Relaxed surfaces of VNb2C3 (C2/m)

Miller indices refer to the conventional cell with roughly a = 5.4 Å, b = 9.3 Å, c = 5.4 Å, beta = 109.5°. A slab's termination, or an adsorbate's site, needn't be the most stable one. Unless it was free, the lattice is the bulk crystal's, which may come from another functional.

A (10-1) slab (48 C, 32 Nb and 16 V atoms), relaxed in r2SCAN:
96
Lattice="6.197 0 0 0.017 18.6569 0 0 0 21.4352" pbc="T T F"
C 3.173 0 7.402
C 6.125 0.002 7.415
C 3.124 3.073 7.394
C 6.174 3.066 7.419
C 3.126 6.257 7.396
C 6.176 6.264 7.413
C 3.182 9.328 7.402
C 6.134 9.33 7.415
C 3.133 12.401 7.394
C 6.183 12.395 7.419
C 3.134 15.585 7.396
C 6.185 15.592 7.413
Nb 1.546 1.546 7.548
Nb 1.534 4.665 7.538
Nb 4.663 4.665 7.542
Nb 1.549 7.783 7.546
Nb 1.554 10.874 7.548
Nb 1.543 13.993 7.538
Nb 4.672 13.993 7.542
Nb 1.557 17.112 7.546
V 4.66 1.53 7.637
V 4.663 7.802 7.635
V 4.668 10.858 7.637
V 4.671 17.13 7.635
C 4.677 1.576 9.547
C 4.683 7.754 9.545
C 4.686 10.904 9.547
C 4.692 17.083 9.545
C 1.527 1.584 9.623
C 1.497 4.666 9.555
C 4.712 4.664 9.556
C 1.54 7.751 9.62
C 1.535 10.912 9.623
C 1.505 13.995 9.555
C 4.721 13.992 9.556
C 1.548 17.08 9.62
Nb 0.012 0.001 9.684
Nb 3.096 0.002 9.689
Nb 3.105 3.087 9.678
V 6.198 3.071 9.691
Nb 3.109 6.242 9.678
V 0.013 6.265 9.686
Nb 0.02 9.329 9.684
Nb 3.104 9.331 9.689
Nb 3.114 12.416 9.678
V 6.207 12.399 9.691
V 0.021 15.593 9.686
Nb 3.118 15.57 9.678
V 1.562 1.593 11.744
Nb 4.665 4.661 11.746
V 1.559 7.728 11.75
V 1.571 10.921 11.744
Nb 4.673 13.99 11.746
V 1.568 17.056 11.75
Nb 4.655 1.576 11.757
C 0.036 3.08 11.812
Nb 1.552 4.663 11.751
C 0.032 6.241 11.815
Nb 4.66 7.751 11.758
Nb 4.664 10.905 11.757
C 0.045 12.408 11.812
Nb 1.56 13.992 11.751
C 0.04 15.569 11.815
Nb 4.668 17.079 11.758
C 3.048 0 11.879
C 3.083 3.088 11.888
C 3.086 6.238 11.891
C 0.075 9.326 11.881
C 3.057 9.328 11.879
C 3.091 12.417 11.888
C 3.094 15.566 11.891
C 0.083 18.654 11.881
V 3.101 3.134 13.798
V 3.106 6.191 13.8
V 3.109 12.462 13.798
V 3.115 15.519 13.8
Nb 0.029 -0.001 13.897
Nb 3.097 -0.001 13.894
Nb 0.018 3.118 13.887
Nb 0.023 6.209 13.889
Nb 0.038 9.327 13.897
Nb 3.106 9.328 13.894
Nb 0.026 12.446 13.887
Nb 0.031 15.537 13.889
C 1.586 1.597 14.016
C 4.636 1.591 14.041
C 1.635 4.662 14.02
C 4.587 4.664 14.033
C 1.592 7.728 14.023
C 4.643 7.736 14.039
C 1.595 10.926 14.016
C 4.644 10.919 14.041
C 1.644 13.99 14.02
C 4.596 13.993 14.033
C 1.601 17.057 14.023
C 4.652 17.064 14.039

A (10-1) slab with F added as an adsorbate (48 C, 1 F, 32 Nb and 16 V atoms, net moment 0.1 μB), relaxed in r2SCAN with the first 48 atoms held:
97
Lattice="6.197 0 0 0.017 18.6569 0 0 0 21.4352" pbc="T T F"
C 3.124 3.073 6.144
C 3.126 6.257 6.146
C 3.133 12.401 6.144
C 3.134 15.585 6.146
C 3.173 0 6.152
C 6.125 0.002 6.165
C 6.174 3.066 6.169
C 6.176 6.264 6.163
C 3.182 9.328 6.152
C 6.134 9.33 6.165
C 6.183 12.395 6.169
C 6.185 15.592 6.163
Nb 1.546 1.546 6.298
Nb 1.534 4.665 6.288
Nb 4.663 4.665 6.292
Nb 1.549 7.783 6.296
Nb 1.554 10.874 6.298
Nb 1.543 13.993 6.288
Nb 4.672 13.993 6.292
Nb 1.557 17.112 6.296
V 4.66 1.53 6.387
V 4.663 7.802 6.385
V 4.668 10.858 6.387
V 4.671 17.13 6.385
C 4.677 1.576 8.297
C 1.497 4.666 8.305
C 4.712 4.664 8.306
C 4.683 7.754 8.295
C 4.686 10.904 8.297
C 1.505 13.995 8.305
C 4.721 13.992 8.306
C 4.692 17.083 8.295
Nb 0.012 0.001 8.434
Nb 3.096 0.002 8.439
C 1.527 1.584 8.373
Nb 3.105 3.087 8.428
V 6.198 3.071 8.441
Nb 3.109 6.242 8.428
V 0.013 6.265 8.436
C 1.54 7.751 8.37
Nb 0.02 9.329 8.434
Nb 3.104 9.331 8.439
C 1.535 10.912 8.373
Nb 3.114 12.416 8.428
V 6.207 12.399 8.441
V 0.021 15.593 8.436
Nb 3.118 15.57 8.428
C 1.548 17.08 8.37
V 1.554 1.57 10.493
Nb 4.66 1.574 10.504
Nb 1.521 4.702 10.513
Nb 4.71 4.706 10.51
V 1.498 7.681 10.516
Nb 4.702 7.725 10.518
V 1.566 10.933 10.492
Nb 4.67 10.904 10.505
Nb 1.563 13.986 10.502
Nb 4.673 13.986 10.498
V 1.573 17.062 10.504
Nb 4.667 17.08 10.51
C 3.053 0.001 10.627
C 0.039 3.082 10.561
C 3.089 3.099 10.627
C 0.036 6.241 10.582
C 3.084 6.246 10.643
C 0.084 9.326 10.628
C 3.058 9.325 10.616
C 0.045 12.411 10.563
C 3.095 12.412 10.635
C 0.042 15.568 10.567
C 3.095 15.564 10.639
C 0.08 18.65 10.632
V 3.103 3.127 12.526
V 3.108 12.456 12.547
V 3.116 15.518 12.549
Nb 3.098 -0.001 12.643
Nb 0.021 3.11 12.633
V 3.096 6.188 12.553
Nb 0.04 9.331 12.645
Nb 3.106 9.325 12.621
Nb 0.024 12.445 12.641
Nb 0.034 15.536 12.64
C 1.592 7.729 12.739
Nb 0.045 18.653 12.65
C 1.588 1.597 12.757
C 4.634 1.593 12.784
C 1.644 4.657 12.753
C 4.574 4.653 12.758
C 4.634 7.741 12.774
C 1.595 10.922 12.762
C 4.642 10.916 12.787
C 1.645 13.988 12.768
C 4.597 13.991 12.778
C 1.602 17.056 12.772
C 4.652 17.063 12.788
Nb 0.012 6.205 12.934
F 0.019 6.189 14.841
